Relaxed surfaces of Sc5GeTe5 (C2/m)

Miller indices refer to the conventional cell with roughly a = 13.0 Å, b = 5.8 Å, c = 8.2 Å, beta = 108.7°. A slab's termination, or an adsorbate's site, needn't be the most stable one. Unless it was free, the lattice is the bulk crystal's, which may come from another functional.

A (010) slab (4 Ge, 20 Sc and 20 Te atoms), relaxed in r2SCAN+rVV10:
44
Lattice="8.1386 0 0 -4.0002 12.2493 0 0 0 23.5788" pbc="T T F"
Te -2 6.125 6.903
Te 2.029 2.102 7.252
Te 6.182 2.159 7.282
Te -2.043 10.091 7.282
Te 2.109 10.147 7.252
Sc 0.123 4.241 7.635
Sc 3.984 4.222 7.632
Ge 2.069 6.125 7.561
Sc 0.154 8.027 7.632
Sc 4.015 8.008 7.635
Sc 0 0 7.727
Te 4.069 0 10.212
Sc 1.955 1.925 10.214
Sc 6.197 1.906 10.212
Sc -2.059 10.343 10.212
Sc 2.184 10.325 10.214
Ge 0 0 10.368
Te 4.111 4.036 10.414
Te -0.039 4.116 10.439
Sc 2.069 6.125 10.407
Te 4.178 8.133 10.439
Te 0.027 8.213 10.414
Te 2.109 2.009 13.14
Te 2.03 10.241 13.14
Sc 0 0 13.172
Te 6.097 2.089 13.164
Ge 2.069 6.125 13.211
Te -1.958 10.161 13.164
Sc 0.114 4.2 13.365
Sc 4.011 4.219 13.367
Te -2 6.125 13.367
Sc 0.128 8.031 13.367
Sc 4.024 8.049 13.365
Sc 1.946 1.883 15.943
Sc 6.224 1.902 15.947
Sc 2.069 6.125 15.852
Sc -2.085 10.347 15.947
Sc 2.192 10.366 15.943
Ge 0 0 16.018
Te 0.04 4.022 16.326
Te 4.026 3.966 16.297
Te 4.098 8.227 16.326
Te 0.112 8.283 16.297
Te 4.069 0 16.676

A (110) slab (4 Ge, 20 Sc and 20 Te atoms), relaxed in r2SCAN+rVV10:
44
Lattice="8.1386 0 0 -4.0002 13.547 0 0 0 25.3632" pbc="T T F"
Sc 4.163 13.266 8.065
Te 0.037 4.651 8.187
Te -1.947 11.464 8.217
Te 2.045 11.516 8.152
Te 4.065 4.654 8.265
Sc 1.999 3.054 9.444
Sc 6.166 3.087 9.442
Sc 4 9.771 9.428
Sc 0.167 9.747 9.452
Te -1.992 7.878 9.646
Te 4.082 1.084 9.765
Ge 2.077 8.025 10.087
Ge 0 1.246 10.158
Sc 0.146 6.208 10.667
Sc 3.994 6.226 10.66
Sc -2.044 12.992 10.834
Sc 2.184 12.959 10.831
Te 2.105 4.359 11.937
Te 6.115 4.438 11.89
Te 0.017 11.12 11.866
Te 4.192 11.052 11.924
Sc -0.001 2.489 12.696
Sc 2.07 9.226 12.667
Te 6.016 0.664 13.439
Te -0.036 7.357 13.426
Te 2.052 0.595 13.497
Te 4.093 7.277 13.473
Sc 0.113 12.271 14.529
Sc 4.024 12.304 14.533
Sc 1.923 5.507 14.697
Sc 6.214 5.49 14.704
Ge 2.07 10.47 15.206
Ge -0.008 3.69 15.276
Te -2.013 10.631 15.598
Te 4.062 3.838 15.717
Sc 6.208 1.945 15.935
Sc 1.902 1.968 15.912
Sc 4.042 8.629 15.921
Sc 0.071 8.662 15.919
Te 4.016 0.251 17.146
Te -1.996 7.062 17.099
Te 0.024 0.199 17.211
Te 2.032 7.065 17.177
Sc 2.044 11.996 17.298

A (40-1) slab (8 Ge, 40 Sc and 40 Te atoms), relaxed in r2SCAN+rVV10:
88
Lattice="11.5717 0 0 2.8929 15.4719 0 0 0 27.7869" pbc="T T F"
Te 8.679 3.681 7.365
Te 5.776 9.783 7.487
Te 11.581 9.756 7.457
Sc 8.685 9.736 8.146
Sc 2.886 9.724 8.151
Te 5.684 1.06 8.387
Te 11.674 1.062 8.387
Sc 8.679 1.287 8.646
Sc 2.893 0.799 8.862
Ge 8.678 7.409 9.134
Ge 2.893 7.389 9.166
Sc 5.792 7.516 9.203
Sc 11.565 7.511 9.202
Te 11.572 13.943 9.41
Te 5.786 13.616 9.525
Sc 8.678 4.867 9.893
Sc 2.87 14.049 9.889
Sc 8.703 14.046 9.892
Te 5.74 4.764 10.097
Te 11.618 4.762 10.098
Sc 2.894 5.057 10.321
Te 2.821 11.23 10.53
Te 8.75 11.229 10.533
Sc 5.775 1.988 11.276
Sc 11.583 1.988 11.277
Te 2.893 2.213 11.282
Te 8.679 2.236 11.312
Sc 2.893 8.548 11.645
Sc 8.679 8.508 11.623
Te 5.786 8.631 11.805
Te 11.572 8.614 11.813
Sc 5.785 14.858 12.225
Sc 11.572 14.929 12.244
Ge 2.885 14.966 12.329
Ge 8.687 14.964 12.33
Te 8.678 5.84 12.799
Te 2.894 5.886 12.952
Sc 5.803 5.915 12.953
Sc 11.554 5.904 12.956
Sc 2.886 12.416 13.188
Sc 8.686 12.409 13.189
Te 5.787 12.21 13.396
Te 11.571 12.244 13.41
Te 5.775 3.216 13.891
Te 11.583 3.209 13.896
Te 2.892 9.687 14.39
Te 8.679 9.654 14.377
Sc 5.792 9.481 14.599
Sc 11.565 9.488 14.598
Te 2.892 0.539 14.835
Sc 5.803 0.521 14.831
Sc 11.555 0.51 14.834
Te 8.68 0.586 14.988
Ge 5.794 6.931 15.458
Ge 11.564 6.933 15.457
Sc 8.678 6.968 15.543
Sc 2.893 7.039 15.562
Te 2.893 13.266 15.982
Te 8.679 13.283 15.974
Sc 5.786 13.349 16.142
Sc 11.571 13.389 16.164
Te 2.893 4.212 16.505
Te 8.679 4.19 16.475
Sc 5.775 4.438 16.51
Sc 11.582 4.438 16.511
Te 5.858 10.667 17.257
Te 11.5 10.668 17.254
Sc 2.892 1.368 17.466
Te 5.739 1.663 17.689
Te 11.618 1.661 17.69
Sc 8.679 1.558 17.894
Sc 5.809 7.849 17.898
Sc 11.548 7.851 17.895
Te 2.893 8.281 18.262
Te 8.678 7.955 18.377
Sc 2.887 14.381 18.584
Sc 8.685 14.387 18.585
Ge 5.786 14.508 18.621
Ge 11.572 14.488 18.653
Sc 2.893 5.626 18.925
Sc 8.678 5.138 19.141
Te 5.683 5.363 19.4
Te 11.674 5.365 19.4
Sc 5.793 12.173 19.636
Sc 11.565 12.161 19.641
Te 2.903 12.114 20.3
Te 8.67 12.142 20.329
Te 8.679 2.744 20.422

A (021) slab (8 Ge, 40 Sc and 40 Te atoms), relaxed in r2SCAN+rVV10:
88
Lattice="12.2508 0 0 -5.357 17.3832 0 0 0 25.7342" pbc="T T F"
Te 10.233 0.789 6.812
Te 5.173 6.192 7.71
Te 2.39 14.862 7.739
Te 0.202 11.321 8.125
Sc 0.183 1.532 8.194
Te 2.834 2.626 8.173
Sc -2.312 10.259 8.324
Sc 5.026 15.927 8.455
Sc 7.746 6.813 8.71
Ge -2.001 7.82 8.894
Sc 2.843 12.388 9.041
Sc 5.46 3.667 9.079
Te 5.668 13.129 9.111
Ge -4.605 16.58 9.101
Te 8.369 4.17 9.255
Sc 0.571 8.704 9.439
Sc 3.263 0.053 9.49
Te 3.388 9.562 9.494
Te 6.084 0.883 9.553
Te 1.417 6.031 9.746
Te -1.256 14.721 9.739
Sc -1.385 5.452 9.991
Sc -4.074 14.207 9.969
Sc 4.171 6.821 10.381
Sc 1.492 15.528 10.363
Te -3.341 11.377 10.607
Te -0.612 2.695 10.663
Sc -0.429 12.206 10.93
Sc 2.253 3.533 10.965
Te 6.806 7.903 11.08
Te 4.135 16.605 11.087
Ge 4.785 4.384 11.541
Ge 2.11 13.061 11.494
Sc 9.56 8.657 11.599
Sc -5.355 17.379 11.65
Sc 7.412 5.104 11.919
Sc 4.728 13.815 11.87
Te 2.754 0.836 12.142
Te 0.063 9.498 12.084
Sc 2.798 10.52 12.233
Sc 5.48 1.861 12.27
Te 10.219 6.026 12.645
Te 7.52 14.708 12.634
Te 5.5 11.239 12.801
Te 8.176 2.551 12.934
Te 3.456 7.764 13.089
Te 0.798 16.465 13.1
Sc 10.878 3.27 13.501
Sc 8.196 11.929 13.465
Te -1.329 12.954 13.592
Te 1.362 4.292 13.651
Sc 6.263 8.686 13.816
Sc 3.59 17.358 13.864
Sc 4.115 5.133 14.135
Sc 1.423 13.794 14.084
Ge 11.566 0.729 14.24
Ge 8.89 9.406 14.194
Te 4.184 14.568 14.648
Te 6.87 5.887 14.654
Sc 1.854 1.584 14.805
Sc -0.829 10.257 14.769
Te 4.765 2.413 15.127
Te 2.037 11.095 15.072
Sc 9.504 6.969 15.353
Sc 6.827 15.645 15.371
Sc 2.81 8.337 15.743
Sc 0.142 16.966 15.765
Te 0.008 7.759 15.988
Te -2.676 16.452 15.996
Te 10.287 4.227 16.24
Te 7.592 12.907 16.181
Sc -1.839 13.736 16.245
Sc 0.854 5.086 16.295
Te 5.306 9.619 16.479
Te 8.007 0.661 16.623
Ge 0.673 14.593 16.633
Sc 10.832 1.402 16.693
Sc 8.216 10.123 16.655
Ge 3.426 5.97 16.84
Sc 5.929 6.977 17.024
Sc 3.293 15.246 17.279
Sc 3.737 3.531 17.41
Sc 1.241 12.258 17.54
Te 1.223 2.469 17.609
Te -1.409 11.164 17.562
Te 8.503 7.598 18.024
Te 5.928 16.311 17.995
Te 3.442 13 18.922

A (110) slab (2 Ge, 10 Sc and 10 Te atoms), relaxed in r2SCAN+rVV10 with the first 7 atoms held:
22
Lattice="7.0825 0 0 -2.3778 7.7835 0 0 0 24.5008" pbc="T T F"
Sc -0.105 1.981 10.876
Sc -1.341 6.075 10.882
Te 2.362 0.744 11.819
Te 1.111 4.576 11.783
Sc 2.341 7.062 12.682
Te 4.698 5.596 13.544
Te 5.95 1.763 13.581
Sc 0.269 0.065 8.042
Te 0.168 6.344 8.101
Te 1.347 2.558 8.184
Sc 3.607 0.979 9.345
Sc 2.404 5.048 9.39
Te 4.808 3.552 9.721
Ge 3.467 7.412 10.116
Sc 1.275 0.238 14.706
Sc 0.028 4.355 14.709
Ge 1.197 6.716 15.2
Te 2.228 2.765 15.609
Sc 4.701 1.291 16.053
Sc 3.426 5.36 16.055
Te 5.639 3.823 17.093
Te 4.517 7.691 17.192
